Relaxed surfaces of Zr3Co (Cmcm)

Miller indices refer to the conventional cell with roughly a = 3.3 Å, b = 10.8 Å, c = 8.9 Å. A slab's termination, or an adsorbate's site, needn't be the most stable one. Unless it was free, the lattice is the bulk crystal's, which may come from another functional.

A (001) slab (4 Co and 12 Zr atoms), relaxed in RPBE:
16
Lattice="3.2869 0 0 0 10.871 0 0 0 23.0681" pbc="T T F"
Zr 1.643 1.602 7.796
Zr 0 7.038 7.796
Zr 1.643 4.717 9.211
Zr 0 10.152 9.211
Co 0 2.55 9.316
Co 1.643 7.985 9.316
Zr 1.643 1.435 11.057
Zr 0 6.871 11.057
Zr 0 4.001 12.012
Zr 1.643 9.436 12.012
Co 1.643 2.886 13.752
Co 0 8.321 13.752
Zr 0 0.719 13.857
Zr 1.643 6.155 13.857
Zr 0 3.833 15.272
Zr 1.643 9.269 15.272

A (001) slab with S added as an adsorbate (8 Co, 1 S and 24 Zr atoms), relaxed in RPBE with the first 16 atoms held:
33
Lattice="6.5738 0 0 0 10.871 0 0 0 23.0681" pbc="T T F"
Zr 1.643 1.602 6.546
Zr 4.93 1.602 6.546
Zr 0 7.038 6.546
Zr 3.287 7.038 6.546
Zr 1.643 4.717 7.961
Zr 4.93 4.717 7.961
Zr 0 10.152 7.961
Zr 3.287 10.152 7.961
Co 0 2.55 8.066
Co 3.287 2.55 8.066
Co 1.643 7.985 8.066
Co 4.93 7.985 8.066
Zr 1.643 1.435 9.807
Zr 4.93 1.435 9.807
Zr 0 6.871 9.807
Zr 3.287 6.871 9.807
Zr 3.287 3.97 10.745
Zr 0 4.02 10.755
Zr 1.614 9.441 10.796
Zr 4.96 9.442 10.798
Co 3.285 8.261 12.398
Zr 3.287 0.707 12.524
Co 1.583 2.866 12.497
Co 4.99 2.866 12.497
Co 0 8.285 12.521
Zr 1.658 6.133 12.597
Zr 4.916 6.134 12.597
Zr 0.001 0.745 12.829
Zr 3.286 3.786 13.979
Zr 6.573 3.89 14.034
Zr 1.655 9.197 14.106
Zr 4.918 9.201 14.103
S 0.001 10.68 15.354

A (001) slab with S added as an adsorbate (8 Co, 1 S and 24 Zr atoms), relaxed in RPBE with the first 16 atoms held:
33
Lattice="6.5738 0 0 0 10.871 0 0 0 23.0681" pbc="T T F"
Zr 1.643 1.602 6.546
Zr 4.93 1.602 6.546
Zr 0 7.038 6.546
Zr 3.287 7.038 6.546
Zr 1.643 4.717 7.961
Zr 4.93 4.717 7.961
Zr 0 10.152 7.961
Zr 3.287 10.152 7.961
Co 0 2.55 8.066
Co 3.287 2.55 8.066
Co 1.643 7.985 8.066
Co 4.93 7.985 8.066
Zr 1.643 1.435 9.807
Zr 4.93 1.435 9.807
Zr 0 6.871 9.807
Zr 3.287 6.871 9.807
Zr 0 3.984 10.737
Zr 3.287 4.017 10.802
Zr 1.664 9.379 10.812
Zr 4.91 9.379 10.812
Zr 0 0.707 12.42
Zr 3.287 0.863 12.521
Co 1.58 3.023 12.57
Co 4.994 3.023 12.57
Zr 1.683 6.232 12.621
Zr 4.891 6.232 12.621
Co 3.287 8.34 12.561
Co 0 8.374 12.625
Zr 3.287 3.879 14.064
Zr 1.655 9.483 14.118
Zr 4.919 9.483 14.118
Zr 0 3.052 14.369
S 0 0.422 15.153

A (001) slab with S added as an adsorbate (8 Co, 1 S and 24 Zr atoms), relaxed in RPBE with the first 16 atoms held:
33
Lattice="6.5738 0 0 0 10.871 0 0 0 23.0681" pbc="T T F"
Zr 1.643 1.602 6.546
Zr 4.93 1.602 6.546
Zr 0 7.038 6.546
Zr 3.287 7.038 6.546
Zr 1.643 4.717 7.961
Zr 4.93 4.717 7.961
Zr 0 10.152 7.961
Zr 3.287 10.152 7.961
Co 0 2.55 8.066
Co 3.287 2.55 8.066
Co 1.643 7.985 8.066
Co 4.93 7.985 8.066
Zr 1.643 1.435 9.807
Zr 4.93 1.435 9.807
Zr 0 6.871 9.807
Zr 3.287 6.871 9.807
Zr 0.013 3.988 10.766
Zr 3.279 4.006 10.76
Zr 1.648 9.441 10.792
Zr 4.93 9.401 10.767
Co 1.672 2.937 12.437
Co 4.91 2.93 12.494
Co 0.078 8.347 12.549
Zr 3.341 0.695 12.605
Zr 6.527 0.704 12.586
Zr 4.931 6.201 12.563
Co 3.214 8.346 12.553
Zr 1.647 6.19 12.674
Zr 6.57 3.748 14.049
Zr 4.935 9.199 14.019
Zr 3.293 3.781 14.074
Zr 1.645 9.452 14.097
S 1.638 1.593 14.528
